Computed properties of ZnCu2Al2S6 (P1)

This crystal was built from Zn3Al2Te6 (R3; itself a constructed crystal) by replacing 66.7% of the Zn by Cu in an ordered pattern, then replacing Te by S.

Method
r2SCAN: meta-GGA DFT (VASP), gave the structure
PBEsol: plane-wave DFT (VASP), relaxed for itself
PET-OMat-S: machine-learned potential, relaxed for itself

Computing times, on virtual CPUs of a shared Intel Xeon server
Method | k-points | One run
r2SCAN (VASP) | 6×6×6 | not given
r2SCAN (GPAW) | 6×6×6 | 10 min on 8 CPUs
PBEsol (VASP) | 6×6×6 | not given
PET-OMat-S | n/a | under 1 s on 1 CPU
PBEsol+DMFT (w2dynamics) | 6×6×6 | not given
One run is the wall time to compute the 11-atom cell from scratch, at fixed geometry with those k-points, plus any analysis of its bands, orbitals and charges, which differs between methods. DMFT's k-points and times are for primitive cells, which can have fewer atoms, and one run covers its bands and all the iterations of its loop.

The formation energy's elemental references include the S8 molecule. The density of states is a broadened average over interpolated bands, and can be 20% or more from the value at the Fermi level itself.

Structure
The crystal is triclinic (P1). Its primitive cell in extended XYZ format, in Å:
11
Lattice="3.219 1.8173 6.0709 -3.1912 1.8025 6.0609 0.0013 -3.7517 6.1061" pbc="T T T"
Al 0.012 -0.121 15.243
Al -0.009 -0.051 9.134
Cu -1.1 -1.936 12.159
Cu -0.996 1.803 12.18
Zn 2.191 -0.161 12.174
S -0.014 -0.101 12.953
S 0.027 -0.009 6.85
S 0.051 -0.057 0.799
S 2.133 -0.055 9.851
S -1.063 -1.909 9.856
S -1.054 1.794 9.877

Properties
Property | Method and value
Formation energy (eV/atom) | r2SCAN gives −0.806, PBEsol gives −0.665, PET-OMat-S gives −0.657
Volume per atom (Å³) | r2SCAN gives 19.70, PBEsol gives 19.18, PET-OMat-S gives 20.22
Bulk modulus (GPa) | PET-OMat-S gives 44
Density of states within 0.4 eV of E_F (states/eV per atom) | r2SCAN gives 0.49, PBEsol gives 0.47

It has no band gap in r2SCAN, and the states at the Fermi level are mainly Cu d and S p. Dynamical mean-field theory (PBEsol+DMFT in w2dynamics; U = 9.4 eV and J = 0.98 eV on Cu d; a static U of 3 eV on S p) describes the paramagnet at 600 K. Such results depend on U and J, and some true Mott insulators stay metals. The paramagnet is a Fermi liquid. It has a mass enhancement of 1.0 and no large unscreened d moment.

Stability
At 0 K, PET-OMat-S finds no imaginary vibration at the zone centre.